Relaxed crystal structures

CaYMn2O6 (P21/m), relaxed in r2SCAN:
{"group": "P2_1/m", "cell": {"a": 5.433, "b": 7.483, "c": 5.275, "beta": 89.59}, "sites": [["Ca", "2e", 0.051, 0.25, 0.9872], ["Y", "2e", 0.5582, 0.25, 0.5126], ["Mn", "2c", 0, 0, 0.5], ["Mn", "2b", 0.5, 0, 0], ["O", "2e", 0.4792, 0.25, 0.0901], ["O", "2e", 0.9746, 0.25, 0.4173], ["O", "4f", 0.2996, 0.0422, 0.7005], ["O", "4f", 0.7864, 0.048, 0.788]]}

CaMn3O6 (R-3), relaxed in r2SCAN:
{"group": "R-3", "cell": {"a": 5.078, "c": 28.847}, "sites": [["Ca", "6c", 0, 0, 0.6859], ["Mn", "6c", 0, 0, 0.8211], ["Mn", "6c", 0, 0, 0.0828], ["Mn", "6c", 0, 0, 0.4223], ["O", "18f", 0.6809, 0.9786, 0.1227], ["O", "18f", 0.656, 0.7314, 0.0486]]}

Ba2Ca2Mn3O9 (P3), relaxed in r2SCAN:
{"group": "P3", "cell": {"a": 5.643, "c": 7.741}, "sites": [["Ca", "1c", "2/3", "1/3", 0.003], ["Ba", "1c", "2/3", "1/3", 0.4997], ["Ca", "1b", "1/3", "2/3", 0.2907], ["Ba", "1b", "1/3", "2/3", 0.7569], ["Mn", "1a", 0, 0, -0.0065], ["Mn", "1a", 0, 0, 0.3216], ["Mn", "1a", 0, 0, 0.6582], ["O", "3d", 0.297, 0.2505, 0.1817], ["O", "3d", 0.1239, 0.2985, 0.4891], ["O", "3d", 0.3102, 0.1635, 0.797]]}

Ca2Mn3Sb2O12 (R3), relaxed in r2SCAN:
{"group": "R3", "cell": {"a": 5.165, "c": 29.602}, "sites": [["Ca", "3a", 0, 0, 0], ["Ca", "3a", 0, 0, 0.1503], ["Mn", "3a", 0, 0, 0.8507], ["Mn", "3a", 0, 0, 0.7495], ["Mn", "3a", 0, 0, 0.2528], ["Sb", "3a", 0, 0, 0.4172], ["Sb", "3a", 0, 0, 0.583], ["O", "9b", 0.3632, 0.0109, 0.0503], ["O", "9b", 0.6041, 0.0164, 0.1234], ["O", "9b", 0.6239, 0.9898, 0.9516], ["O", "9b", 0.36, 0.9838, 0.8793]]}

Ca2Mn3Sb2O12 (P312), relaxed in r2SCAN:
{"group": "P312", "cell": {"a": 5.149, "c": 10.038}, "sites": [["Ca", "1a", 0, 0, 0], ["Ca", "1b", 0, 0, 0.5], ["Mn", "1f", "2/3", "1/3", 0.5], ["Mn", "2i", "2/3", "1/3", 0.236], ["Sb", "2h", "1/3", "2/3", 0.2499], ["O", "6l", 0.3758, 0.0091, 0.1433], ["O", "6l", 0.6366, 0.0158, 0.3595]]}

Ca2Mn3Sb2O12 (R-3), relaxed in r2SCAN:
{"group": "R-3", "cell": {"a": 5.191, "c": 28.286}, "sites": [["Mn", "3a", 0, 0, 0], ["Ca", "6c", 0, 0, 0.1456], ["Mn", "6c", 0, 0, 0.744], ["Sb", "6c", 0, 0, 0.4105], ["O", "18f", 0.3471, 0.0118, 0.0439], ["O", "18f", 0.5998, 0.0132, 0.1189]]}

Ca4Mn3O9 (Cm), relaxed in r2SCAN:
{"group": "Im", "cell": {"a": 5.406, "b": 7.64, "c": 9.149, "beta": 89.33}, "sites": [["Ca", "2a", 0.01, 0, 0.36], ["Ca", "2a", 0.4899, 0, 0.8123], ["Ca", "4b", -0.0122, 0.2453, 0.6722], ["Mn", "2a", -0.012, 0, 0.0086], ["Mn", "4b", -0.0114, 0.3336, 0.0027], ["O", "4b", 0.0434, 0.1985, 0.1657], ["O", "4b", 0.194, 0.1944, 0.8946], ["O", "4b", 0.72, 0.197, 0.9537], ["O", "2a", 0.4603, 0, 0.3358], ["O", "2a", 0.7432, 0, 0.5727], ["O", "2a", 0.2622, 0, 0.5975]]}

Ca2Mn3Nb2O12 (R3), relaxed in r2SCAN:
{"group": "R3", "cell": {"a": 5.158, "c": 29.465}, "sites": [["Ca", "3a", 0, 0, 0], ["Ca", "3a", 0, 0, 0.1496], ["Mn", "3a", 0, 0, 0.8515], ["Mn", "3a", 0, 0, 0.7523], ["Mn", "3a", 0, 0, 0.251], ["Nb", "3a", 0, 0, 0.4145], ["Nb", "3a", 0, 0, 0.5864], ["O", "9b", 0.3611, 0.0112, 0.051], ["O", "9b", 0.5946, 0.0153, 0.1246], ["O", "9b", 0.624, 0.9905, 0.9522], ["O", "9b", 0.3583, 0.9798, 0.8796]]}
